Relaxed structures: I4/m Ta4N5(001) on P213 CoSi(100)

2 cells of Ta4N5(001) on 5 of CoSi(100), with [1-10] along [012]; the film is strained by +1.0% and +1.0% in the plane and −0.4% along its normal. The learned potential PET-MAD placed the film on the substrate, for up to three pairs of terminations. DFT then relaxed up to 6 Å on each side of the interface, with the rest of the substrate held and the rest of the film rigid, and the same atoms of each slab alone.

The interface (60 Co, 60 N, 60 Si and 48 Ta atoms), relaxed in r2SCAN+rVV10:
228
Lattice="4.3759 8.7518 0 -8.7518 4.3759 0 0 0 38.4" pbc="T T F"
Si -1.705 2.561 7.02
Si -6.081 6.937 7.02
Si -1.705 6.937 7.02
Si 2.671 6.937 7.02
Si -1.705 11.313 7.02
Co 0.474 1.757 7.087
Co -3.902 6.132 7.087
Co 0.473 6.132 7.087
Co -3.902 10.508 7.087
Co 0.474 10.508 7.087
Si -3.958 3.941 7.663
Si 0.418 3.941 7.663
Si -3.958 8.317 7.663
Si 0.418 8.317 7.663
Si -3.958 12.693 7.663
Co -6.108 4.793 7.896
Co -1.732 4.793 7.896
Co -6.108 9.169 7.896
Co -1.732 9.169 7.896
Co 2.644 9.169 7.896
Si -0.408 1.772 9.162
Co -2.637 2.651 9.175
Si -4.784 6.148 9.162
Si -0.408 6.148 9.162
Co -7.013 7.027 9.175
Co -2.637 7.027 9.175
Co 1.739 7.027 9.175
Si -4.784 10.524 9.162
Si -0.408 10.524 9.162
Co -2.637 11.402 9.175
Si -6.983 4.781 9.977
Si -2.607 4.781 9.977
Si 1.769 4.781 9.977
Si -2.607 9.157 9.977
Si 1.769 9.157 9.977
Co -4.836 3.902 10.056
Co -0.46 3.902 10.056
Co -4.836 8.278 10.056
Co -0.46 8.278 10.056
Co 3.916 8.278 10.056
Co 0.455 1.722 11.309
Si -1.78 2.591 11.349
Co -3.921 6.098 11.309
Co 0.455 6.098 11.309
Si -6.156 6.967 11.349
Si -1.78 6.967 11.349
Si 2.596 6.967 11.349
Co -3.921 10.474 11.309
Co 0.455 10.474 11.309
Si -1.78 11.343 11.349
Si -3.966 3.966 12.164
Si 0.41 3.966 12.164
Co -6.108 4.832 12.209
Co -1.732 4.832 12.209
Si -3.966 8.342 12.164
Si 0.41 8.342 12.164
Co -6.108 9.207 12.209
Co -1.732 9.207 12.209
Co 2.644 9.207 12.209
Si -3.966 12.718 12.164
Si -0.41 1.778 13.531
Co -2.644 2.644 13.486
Si -4.786 6.154 13.531
Si -0.41 6.154 13.531
Co -7.019 7.019 13.486
Co -2.644 7.019 13.486
Co 1.732 7.019 13.486
Si -4.786 10.53 13.531
Si -0.41 10.53 13.531
Co -2.644 11.395 13.486
Si -6.969 4.789 14.349
Si 1.775 4.782 14.349
Si -2.602 9.162 14.347
Si 1.773 9.165 14.334
Co -4.828 3.925 14.405
Co -0.452 3.92 14.402
Si -2.594 4.791 14.352
Co -4.836 8.291 14.403
Co -0.461 8.297 14.386
Co 3.926 8.295 14.387
Co 0.458 1.725 15.681
Si -1.775 2.615 15.715
Co -3.921 6.11 15.687
Co 0.44 6.089 15.679
Si -6.154 6.974 15.739
Si -1.774 6.976 15.729
Si 2.595 6.96 15.695
Co -3.933 10.473 15.675
Co 0.451 10.489 15.677
Si -1.786 11.364 15.717
Si -3.975 3.983 16.55
Si -3.981 8.339 16.544
Si 0.38 8.333 16.5
Co 2.662 9.201 16.535
Si -3.978 12.717 16.527
Si 0.396 3.952 16.563
Co -6.106 4.838 16.628
Co -1.72 4.838 16.619
Co -6.118 9.197 16.607
Co -1.731 9.215 16.595
Co 1.682 7.052 17.805
Co -2.676 11.467 17.821
Si -0.375 1.743 17.919
Co -2.651 2.726 17.851
Si -4.766 6.131 17.937
Co -7.029 7.038 17.875
Co -2.637 7.116 17.88
Si -4.789 10.508 17.911
Si -0.43 10.578 17.896
Si -0.42 6.143 18.011
Si 1.697 9.321 18.521
Si 1.654 4.985 18.712
Si -2.623 9.389 18.749
Si -2.587 5.018 18.783
Co -4.856 8.254 18.843
Co -0.414 8.34 18.804
Co 3.798 8.253 18.815
Co -0.463 3.826 18.879
Co -4.843 3.92 18.851
Si -7.051 4.831 18.894
Ta -2.588 3.206 20.647
N -7.124 5.54 20.631
N -2.736 5.467 20.632
N 1.808 5.595 20.629
Ta 1.635 7.714 20.577
N -2.581 9.857 20.595
Ta -0.593 1.207 20.678
N -4.765 3.445 20.744
Ta -4.927 5.727 20.747
Ta -2.715 7.588 20.694
Ta -6.955 7.74 20.679
N 3.819 7.72 20.717
N -0.518 7.825 20.716
Ta -4.718 10.01 20.732
Ta -0.368 10.073 20.702
N -0.394 3.359 20.773
N -4.813 7.851 20.785
N 1.693 9.866 20.795
N 1.786 7.651 22.729
N -0.411 1.252 22.759
Ta -4.951 3.323 22.848
N -2.729 3.433 22.761
Ta -6.957 5.455 22.805
N -4.761 5.516 22.789
Ta 1.604 5.458 22.793
Ta -2.532 5.624 22.8
N -0.46 5.553 22.821
Ta -0.393 7.63 22.822
N -7.087 7.652 22.778
N -2.597 7.831 22.762
N -0.529 9.871 22.753
N -4.925 9.982 22.784
Ta -2.725 10.054 22.783
N -2.666 12.129 22.822
Ta -0.552 3.468 22.864
Ta -4.756 12.201 22.855
Ta -2.742 7.683 24.846
Ta -0.587 1.097 24.884
Ta -2.565 3.251 24.885
N -2.699 5.5 24.941
N 1.768 5.623 24.937
Ta -4.902 5.659 24.861
N -4.835 7.742 24.894
Ta -6.924 7.799 24.867
N -0.546 7.805 24.94
Ta 1.63 7.851 24.869
Ta -4.79 9.826 24.85
N -2.602 9.886 24.934
N 1.711 9.925 24.892
Ta -0.361 10.027 24.882
N -0.382 3.318 24.965
N -4.792 3.451 24.952
N -7.09 5.596 24.951
N -4.896 12.039 24.954
N -0.393 1.254 27.034
Ta -4.95 3.28 27.038
N 1.645 3.292 27.033
N -2.732 3.442 27.035
Ta -0.554 3.468 27.039
Ta -6.947 5.445 27.041
N -4.771 5.478 27.035
Ta 1.614 5.468 27.038
Ta -2.548 5.639 27.034
N -0.466 5.55 27.019
Ta -0.383 7.633 27.041
N 1.793 7.665 27.035
N -2.581 7.817 27.034
N -0.543 9.856 27.033
N -4.92 10.006 27.035
Ta -2.743 10.031 27.039
N -2.654 12.114 27.019
Ta -4.736 12.202 27.034
N -4.843 7.737 29.112
N 1.721 9.925 29.112
Ta -0.601 1.138 29.17
Ta -2.621 3.226 29.17
N -4.851 3.409 29.163
N -0.423 3.367 29.161
N -7.078 5.546 29.162
N -2.653 5.505 29.16
N 1.712 5.596 29.163
Ta -4.879 5.684 29.173
Ta -2.789 7.702 29.17
N -0.514 7.734 29.162
Ta -6.899 7.773 29.169
Ta 1.685 7.872 29.173
Ta -4.809 9.79 29.17
N -2.611 9.931 29.161
Ta -0.335 9.961 29.169
N -4.841 12.069 29.16
Ta -4.833 3.26 31.128
Ta -0.572 3.346 31.13
Ta 1.731 5.448 31.128
Ta -6.929 5.566 31.127
Ta -2.663 5.652 31.126
Ta -0.365 7.754 31.127
Ta 3.901 7.84 31.126
Ta -2.76 9.91 31.13
N -0.356 1.214 31.364
N 1.608 3.318 31.367
N -2.695 3.472 31.363
N -4.797 5.439 31.363
N -0.469 5.549 31.434
N 1.767 7.627 31.363
N -2.544 7.778 31.364
N -0.58 9.882 31.367
N -4.883 10.036 31.363
N -2.657 12.113 31.434

The strained slab of I4/m Ta4N5(001) alone (60 N and 48 Ta atoms), relaxed in r2SCAN+rVV10:
108
Lattice="4.3759 8.7518 0 -8.7518 4.3759 0 0 0 24" pbc="T T F"
N -4.828 7.728 6.512
N 1.736 9.916 6.512
N -0.371 3.24 6.652
N -4.714 3.433 6.653
N -2.753 5.46 6.653
N 1.85 5.621 6.653
N -7.096 5.653 6.653
N 3.811 7.648 6.653
N -0.532 7.841 6.653
N -2.559 9.803 6.652
Ta -0.492 1.068 6.843
Ta -2.543 3.311 6.843
Ta -4.924 5.581 6.843
Ta -2.679 7.631 6.843
Ta -6.976 7.825 6.843
Ta 1.64 7.769 6.843
Ta -4.731 9.875 6.842
Ta -0.412 10.013 6.843
N -0.438 1.211 8.81
Ta -4.961 3.305 8.809
N -2.687 3.365 8.81
Ta -0.498 3.485 8.809
Ta -6.969 5.406 8.809
N -4.78 5.527 8.81
Ta 1.603 5.493 8.809
Ta -2.506 5.586 8.809
Ta -0.405 7.594 8.809
N -7.029 7.68 8.81
N 1.784 7.715 8.811
N -2.626 7.775 8.81
N -4.875 9.929 8.81
N -0.465 9.868 8.81
Ta -2.686 10.049 8.809
Ta -4.694 12.15 8.809
N -0.452 5.54 8.852
N -2.639 12.104 8.852
Ta -0.559 1.096 10.891
Ta -2.571 3.242 10.891
Ta -4.896 5.65 10.892
N -4.827 7.728 10.933
Ta -2.748 7.66 10.891
Ta -6.907 7.797 10.891
Ta 1.667 7.838 10.892
Ta -4.759 9.806 10.891
N 1.737 9.916 10.933
Ta -0.343 9.985 10.891
N -0.387 3.282 10.969
N -4.757 3.417 10.969
N -2.709 5.475 10.968
N -7.079 5.611 10.97
N 1.807 5.605 10.969
N -0.516 7.799 10.97
N -2.575 9.846 10.969
N -4.897 12.039 10.968
N -0.45 5.538 13.04
N -2.638 12.102 13.04
N -0.377 1.242 13.056
Ta -4.933 3.268 13.059
N -2.716 3.43 13.056
Ta -0.538 3.456 13.061
Ta -6.93 5.433 13.062
N -4.754 5.466 13.056
Ta 1.631 5.456 13.059
Ta -2.531 5.627 13.056
Ta -0.367 7.621 13.062
N -7.09 7.656 13.055
N 1.81 7.654 13.056
N -2.565 7.806 13.056
N -0.526 9.844 13.055
N -4.904 9.994 13.056
Ta -2.726 10.02 13.061
Ta -4.719 12.191 13.056
N -4.826 7.725 15.133
N 1.738 9.913 15.133
Ta -0.585 1.126 15.192
Ta -2.605 3.214 15.192
N -4.835 3.397 15.184
N -0.406 3.355 15.183
N -7.061 5.534 15.183
N -2.636 5.493 15.181
N 1.729 5.585 15.184
Ta -4.863 5.672 15.195
Ta -2.773 7.69 15.192
N -0.497 7.722 15.183
Ta -6.882 7.761 15.191
Ta 1.701 7.86 15.195
Ta -4.792 9.778 15.192
N -2.594 9.919 15.183
Ta -0.318 9.949 15.191
N -4.824 12.057 15.181
Ta -4.816 3.248 17.149
Ta 1.748 5.436 17.149
Ta -6.912 5.554 17.149
Ta -2.646 5.64 17.148
Ta -0.348 7.742 17.149
Ta -4.834 12.204 17.148
Ta -0.555 3.334 17.151
Ta -2.743 9.898 17.151
N -0.339 1.202 17.386
N 1.625 3.307 17.389
N -2.679 3.46 17.385
N -4.78 5.427 17.385
N 1.784 7.615 17.385
N -2.527 7.766 17.386
N -0.563 9.87 17.389
N -4.867 10.024 17.385
N -0.453 5.538 17.456
N -2.641 12.101 17.456
